Relaxed structures: P63/mmc Os(10-11) on Pnma NiSi(011)

5 cells of Os(10-11) on 2 of NiSi(011), with [1-543] along [11-1]; the film is strained by +3.9% and −4.9% in the plane and +0.4% along its normal. The learned potential PET-MAD placed the film on the substrate, for up to three pairs of terminations. DFT then relaxed up to 6 Å on each side of the interface, with the rest of the substrate held and the rest of the film rigid, and the same atoms of each slab alone.

The interface (Ni40Os60Si40), relaxed in r2SCAN+rVV10:
140
Lattice="5.109 6.486 0 -5.109 6.486 0 0 0 38.4" pbc="T T F"
Si 0.875 1.439 6.621
Si -3.428 4.678 6.613
Si 1.681 4.678 6.613
Si 0.875 7.925 6.621
Ni -0.001 3.39 7.343
Ni -2.555 6.631 7.344
Ni 2.554 6.631 7.344
Ni -0.001 9.876 7.343
Ni 0.07 5.998 7.584
Ni -2.623 9.242 7.59
Ni 2.486 9.242 7.59
Ni 0.07 12.484 7.584
Si -0.932 1.446 8.266
Si -1.622 4.692 8.263
Si 3.487 4.692 8.263
Si -0.932 7.932 8.266
Si 0.937 2.918 9.329
Si -3.492 6.159 9.328
Si 1.617 6.159 9.328
Si 0.937 9.404 9.329
Ni -0.052 4.851 10.062
Ni -2.502 8.094 10.062
Ni 2.607 8.094 10.062
Ni -0.052 11.337 10.062
Ni 0.027 1.036 10.389
Ni -2.58 4.28 10.392
Ni 2.529 4.28 10.392
Ni 0.027 7.522 10.389
Si -0.921 2.966 11.173
Si -1.632 6.21 11.171
Si 3.477 6.21 11.171
Si -0.921 9.451 11.173
Si 0.914 4.574 12.114
Si -3.469 7.817 12.114
Si 1.64 7.817 12.114
Si 0.914 11.06 12.114
Ni -2.513 3.276 12.891
Ni -0.041 6.519 12.891
Ni 5.068 6.519 12.891
Ni -2.513 9.762 12.891
Ni 0.041 2.69 13.241
Ni -2.596 5.933 13.241
Ni 2.513 5.933 13.241
Ni 0.041 9.176 13.241
Si -0.914 4.635 14.017
Si -1.64 7.878 14.017
Si 3.469 7.878 14.017
Si -0.914 11.121 14.017
Si 1.662 2.99 14.98
Si -4.156 6.218 14.967
Si 0.934 6.227 14.957
Si 1.66 9.464 14.983
Ni -0.022 1.662 15.72
Ni -0.026 8.139 15.743
Ni -2.489 4.92 15.764
Ni 2.576 4.933 15.842
Ni 0.055 4.337 15.988
Ni -2.58 7.582 16.119
Ni 2.517 7.596 16.097
Ni 0.056 10.802 16.081
Si 4.218 6.273 16.821
Si -1.476 3.014 16.924
Si -0.879 6.236 16.94
Si -1.611 9.512 16.857
Si -3.452 4.573 17.805
Si 0.907 7.857 17.849
Si 0.816 1.332 17.874
Si 1.386 4.47 17.875
Ni 2.538 6.37 18.394
Ni -2.511 6.526 18.563
Ni -0.057 9.809 18.613
Ni -2.691 9.095 18.778
Ni 2.538 9.159 18.821
Ni 0.059 12.351 18.848
Ni 0.141 6.019 19.118
Ni 0.034 3.093 19.195
Si -1.578 4.646 19.464
Si -0.995 8.007 19.614
Si 3.452 4.587 19.727
Si 3.839 7.511 19.774
Os -3.135 4.58 21.192
Os 2.04 5.932 21.202
Os -3.029 7.199 21.174
Os 2.007 3.272 21.253
Os 2.052 8.506 21.29
Os -0.301 9.765 21.44
Os -0.224 4.596 21.49
Os -0.268 12.396 21.487
Os -0.273 2.03 21.607
Os -0.256 7.159 21.6
Os -1.906 3.304 23.235
Os 3.253 4.592 23.211
Os -1.894 5.889 23.21
Os 3.232 7.177 23.244
Os -1.877 8.498 23.215
Os 0.85 3.307 23.647
Os 0.865 5.868 23.623
Os -4.259 7.183 23.571
Os 0.825 8.489 23.614
Os 0.819 11.078 23.621
Os -0.686 1.998 25.347
Os 4.436 5.892 25.342
Os -0.686 7.178 25.345
Os -0.689 9.779 25.345
Os -0.679 4.592 25.353
Os 2.061 4.591 25.67
Os -3.052 5.886 25.67
Os 2.065 7.191 25.67
Os -3.041 8.476 25.668
Os 2.063 9.782 25.677
Os 0.513 0.699 27.413
Os 0.513 3.293 27.413
Os 0.513 5.888 27.413
Os 0.513 8.482 27.413
Os 0.513 11.077 27.413
Os -1.848 4.59 27.747
Os 3.261 5.888 27.747
Os -1.848 7.185 27.747
Os 3.261 8.482 27.747
Os -1.848 9.779 27.747
Os 1.713 4.591 29.54
Os -3.396 5.888 29.54
Os 1.714 7.185 29.54
Os -3.396 8.482 29.54
Os 1.713 9.779 29.54
Os -0.629 3.295 29.833
Os -0.629 5.889 29.833
Os 4.48 7.186 29.833
Os -0.629 8.483 29.833
Os -0.629 11.078 29.833
Os -2.237 4.592 31.543
Os 2.872 5.889 31.543
Os -2.237 7.187 31.543
Os 2.872 8.484 31.543
Os -2.237 9.781 31.543
Os 0.542 1.997 31.815
Os 0.542 4.591 31.815
Os -4.567 5.888 31.815
Os 0.542 7.186 31.815
Os 0.542 9.78 31.815

The strained slab of P63/mmc Os(10-11) alone (Os60), relaxed in r2SCAN+rVV10:
60
Lattice="5.109 6.486 0 -5.109 6.486 0 0 0 24" pbc="T T F"
Os 2.002 3.249 6.75
Os -3.107 4.546 6.75
Os 2.002 5.844 6.75
Os -3.107 7.141 6.75
Os 2.002 8.438 6.75
Os -0.305 1.952 7.009
Os -0.305 4.546 7.009
Os -0.305 7.141 7.009
Os -0.305 9.735 7.009
Os -0.305 12.33 7.009
Os -1.89 3.249 8.706
Os 3.219 4.546 8.706
Os -1.89 5.844 8.706
Os 3.219 7.141 8.706
Os -1.89 8.438 8.706
Os 0.859 3.249 9.022
Os 0.859 5.844 9.022
Os -4.25 7.141 9.022
Os 0.859 8.438 9.022
Os 0.859 11.032 9.022
Os -0.689 1.952 10.805
Os -0.689 4.546 10.805
Os 4.42 5.844 10.805
Os -0.689 7.141 10.805
Os -0.689 9.735 10.805
Os 2.056 4.546 11.142
Os -3.053 5.844 11.142
Os 2.056 7.141 11.142
Os -3.053 8.438 11.142
Os 2.056 9.735 11.142
Os 0.505 0.655 12.868
Os 0.505 3.249 12.868
Os 0.505 5.844 12.868
Os 0.505 8.438 12.868
Os 0.505 11.033 12.868
Os -1.856 4.546 13.202
Os 3.253 5.844 13.202
Os -1.856 7.141 13.202
Os 3.253 8.438 13.202
Os -1.856 9.735 13.202
Os 1.706 4.546 14.995
Os -3.403 5.844 14.995
Os 1.706 7.141 14.995
Os -3.403 8.438 14.995
Os 1.706 9.735 14.995
Os -0.637 3.25 15.288
Os -0.637 5.845 15.288
Os 4.472 7.142 15.288
Os -0.637 8.439 15.288
Os -0.637 11.034 15.288
Os -2.245 4.548 16.997
Os 2.864 5.845 16.997
Os -2.245 7.142 16.997
Os 2.864 8.44 16.997
Os -2.245 9.737 16.997
Os 0.534 1.952 17.27
Os 0.534 4.547 17.27
Os -4.575 5.844 17.27
Os 0.534 7.141 17.27
Os 0.534 9.736 17.27
